Relaxed surfaces of In3GaSb4 (I-42m)

Miller indices refer to the conventional cell with roughly a = 6.5 Å, c = 13.0 Å. A slab's termination, or an adsorbate's site, needn't be the most stable one. Unless it was free, the lattice is the bulk crystal's, which may come from another functional.

A (102) slab with NH3 added as an adsorbate (Ga4H3In12NSb16), relaxed in r2SCAN+rVV10 with the first 16 atoms held:
36
Lattice="6.4193 0 0 0 18.1385 0 0 0 21.3273" pbc="T T F"
Sb 4.846 9.069 5.618
Sb 4.811 13.743 5.692
Sb 4.722 17.993 5.676
Sb 5.011 4.507 5.793
In 3.542 11.38 6.542
In 3.525 2.244 6.567
In 3.523 6.771 6.578
Ga 3.518 15.847 6.613
In 6.216 9.05 8.105
In 6.243 13.61 8.147
In 6.254 18.121 8.06
Ga 6.226 4.521 8.159
Sb 1.367 2.351 8.344
Sb 1.535 15.873 8.331
Sb 1.361 6.692 8.374
Sb 1.488 11.316 8.442
Sb 4.696 4.509 10.392
Sb 4.582 9.158 10.458
Sb 4.579 13.525 10.492
Sb 4.752 18.112 10.468
In 3.015 2.209 10.682
In 3.025 6.793 10.71
Ga 3.041 11.34 10.653
In 3.023 15.891 10.767
In 0.337 9.087 12.238
In 0.337 4.486 12.29
In 0.324 13.596 12.272
Ga 0.059 0.012 12.468
Sb 1.832 11.345 13.022
Sb 1.574 2.111 13.129
Sb 1.487 16.001 13.146
Sb 1.652 6.788 13.203
H 4.385 0.841 13.925
H 4.403 17.347 13.945
N 5.001 0.032 14.011
H 5.409 0.047 14.942

A (102) slab with NH3 added as an adsorbate (Ga4H3In12NSb16), relaxed in r2SCAN+rVV10 with the first 16 atoms held:
36
Lattice="6.4193 0 0 0 18.1385 0 0 0 21.3273" pbc="T T F"
Sb 4.846 9.069 5.618
Sb 4.811 13.743 5.692
Sb 4.722 17.993 5.676
Sb 5.011 4.507 5.793
In 3.542 11.38 6.542
In 3.525 2.244 6.567
In 3.523 6.771 6.578
Ga 3.518 15.847 6.613
In 6.216 9.05 8.105
In 6.243 13.61 8.147
In 6.254 18.121 8.06
Ga 6.226 4.521 8.159
Sb 1.367 2.351 8.344
Sb 1.535 15.873 8.331
Sb 1.361 6.692 8.374
Sb 1.488 11.316 8.442
Sb 4.702 4.531 10.357
Sb 4.576 9.129 10.463
Sb 4.579 13.494 10.481
Sb 4.753 18.129 10.508
In 3.027 2.255 10.673
In 2.989 6.774 10.724
Ga 3.037 11.31 10.653
In 3.06 15.872 10.76
In 0.326 13.595 12.245
Ga 0.319 18.129 12.23
In 0.322 9.083 12.263
In 0.117 4.457 12.469
Sb 1.825 11.342 13.02
Sb 1.585 2.122 13.114
Sb 1.52 15.978 13.147
Sb 1.604 6.755 13.199
H 4.235 3.602 13.996
H 4.218 5.236 14.01
N 4.827 4.425 14.111
H 5.177 4.42 15.064
